Relaxed structures from a DFT study of interstitial H in amorphous Ga-Zn oxide (Ga:Zn = 1:1)

They can include metastable forms and reference structures, such as a clean host or a free molecule. Learned potentials proposed many of the starting structures, and made any amorphous part.

A periodic cell (Ga36HO90Zn36, charge -1), relaxed in HSE06:
163
Lattice="12.6629 0 0 0 12.6629 0 0 0 12.6629" pbc="T T T"
Zn 4.081 6.559 0.032
Ga 1.272 5.134 0.064
O 12.114 12.031 0.089
O 0.931 6.924 0.183
Ga 0.797 10.701 0.294
O 9.129 0.583 0.493
Zn 2.13 0.676 0.525
O 6.295 1.624 0.458
Zn 7.789 11.783 0.548
O 3.405 2.113 0.622
O 2.448 11.433 0.641
H 5.994 0.682 0.762
Ga 4.224 10.866 0.818
Ga 10.829 0.318 1.133
Ga 12.377 7.93 1.101
O 11.729 1.951 1.243
O 8.077 3.507 1.27
O 5.628 11.997 1.274
O 0.356 4.129 1.379
O 8.894 6.276 1.371
Ga 7.987 9.543 1.368
Ga 7.032 6.46 1.466
Ga 9.539 4.496 1.575
O 0.539 9.498 1.648
O 4.271 6.665 2.032
O 6.71 8.234 1.988
O 3.914 9.556 2.087
O 1.238 0.712 2.267
Zn 6.774 2.683 2.329
Ga 3.656 2.441 2.423
O 11.678 6.949 2.431
Ga 0.463 2.427 2.492
O 5.051 3.582 2.452
O 9.495 9.113 2.486
Ga 5.008 8.245 2.705
O 10.502 12.198 2.755
Zn 2.034 9.418 2.891
O 10.561 4.247 3.026
Zn 12.285 5.215 2.982
Zn 9.878 7.262 3.02
O 2.154 3.155 3.12
Ga 4.705 5.25 3.136
O 6.556 5.633 3.079
O 4.078 0.806 3.191
Zn 5.805 12.431 3.17
Ga 2.413 0.09 3.522
O 7.242 1.171 3.543
Ga 10.169 10.498 3.471
Zn 9.052 0.384 3.851
O 2.497 10.969 3.994
O 12.451 2.53 4.25
O 1.443 8.187 4.312
O 8.979 6.38 4.418
O 4.885 8.326 4.546
O 5.942 11.036 4.468
Ga 7.606 5.262 4.578
O 11.536 10.052 4.608
O 8.856 11.226 4.58
Zn 10.222 3.256 4.682
O 8.095 3.508 4.726
O 3.774 5.36 4.683
O 0.616 5.302 4.793
Zn 1.491 3.476 4.918
Zn 4.244 10.28 4.861
Zn 2.298 6.58 5.029
Ga 12.525 8.58 5.119
O 2.074 0.695 5.223
Ga 6.971 2.118 5.213
Zn 12.284 0.999 5.329
O 10.182 1.284 5.322
O 5.25 2.591 5.383
O 11.231 7.312 5.395
Ga 7.423 10.529 5.469
O 7.697 8.685 5.695
Ga 6.112 7.71 5.808
Zn 1.751 11.446 5.819
Zn 3.765 1.421 5.89
Zn 9.264 7.491 5.949
Ga 11.95 5.728 6.012
O 6.585 5.923 5.985
Zn 4.411 4.234 6.146
O 10.774 4.34 6.248
O 2.622 3.166 6.444
O 0.037 12.135 6.396
O 7.581 0.897 6.466
Zn 11.353 10.702 6.493
O 3.233 10.426 6.556
Ga 9.384 0.586 6.858
O 2.447 7.069 6.946
O 12.609 9.172 6.954
O 4.553 0.142 7.095
O 7.051 10.988 7.202
O 5.359 8.182 7.418
Zn 3.372 8.668 7.415
O 9.928 11.563 7.361
Ga 9.812 4.757 7.744
O 9.351 6.577 7.715
Ga 6.293 12.635 7.681
Zn 6.821 5.06 7.84
O 12.225 6.156 7.789
O 8.277 3.828 7.878
O 5.086 4.244 7.918
O 0.279 2.087 8.106
Ga 1.847 3.018 8.084
Zn 0.58 0.117 8.151
Ga 3.739 11.345 8.153
Ga 12.451 7.931 8.291
Zn 6.563 9.55 8.477
O 9.702 1.268 8.59
Ga 2.259 6.32 8.576
O 2.37 12.403 8.816
Zn 5.118 2.645 8.941
O 1.617 4.631 8.903
O 6.483 1.298 9.009
Zn 5.282 6.936 8.976
Zn 8.103 2.319 9.098
O 3.242 9.681 9.094
O 5.407 11.36 9.071
Zn 11.324 2.213 9.199
Zn 10.224 11.851 9.239
Ga 9.407 7.545 9.274
O 3.116 2.495 9.367
O 10.707 4.223 9.36
O 8.199 8.869 9.417
O 11.087 8.411 9.46
Zn 12.525 5.094 9.594
O 6.858 5.995 9.643
O 1.031 7.35 9.553
O 12.073 12.32 9.573
O 3.699 6.197 9.655
O 5.704 8.557 10.094
Ga 2.803 0.859 10.167
Zn 3.391 4.434 10.45
Ga 4.111 9.223 10.64
O 9.413 6.376 10.759
O 10.143 10.763 10.813
Ga 5.635 11.918 10.798
O 8.192 3.378 10.909
O 5.134 3.466 10.932
Ga 9.627 4.555 10.869
Ga 11.407 9.48 11.007
Zn 8.332 10.104 10.958
O 4.418 0.66 11.074
Zn 6.591 4.713 11.079
Zn 6.979 7.528 11.094
Ga 12.379 0.366 11.19
O 11.414 1.938 11.167
Zn 1.534 8.024 11.307
O 7.354 11.763 11.277
O 1.464 0.903 11.394
O 0.221 4.378 11.397
O 0.538 9.782 11.372
O 4.657 10.624 11.719
O 3.349 8.162 11.892
Ga 4.81 2.155 12.142
O 3.016 4.983 12.289
O 8.121 8.606 12.313
Zn 8.3 2.169 12.511
Ga 11.882 3.214 12.49
O 6.218 6.147 12.493
Zn 9.582 7.307 12.49
O 11.119 8.397 12.492
O 10.361 4.297 12.556
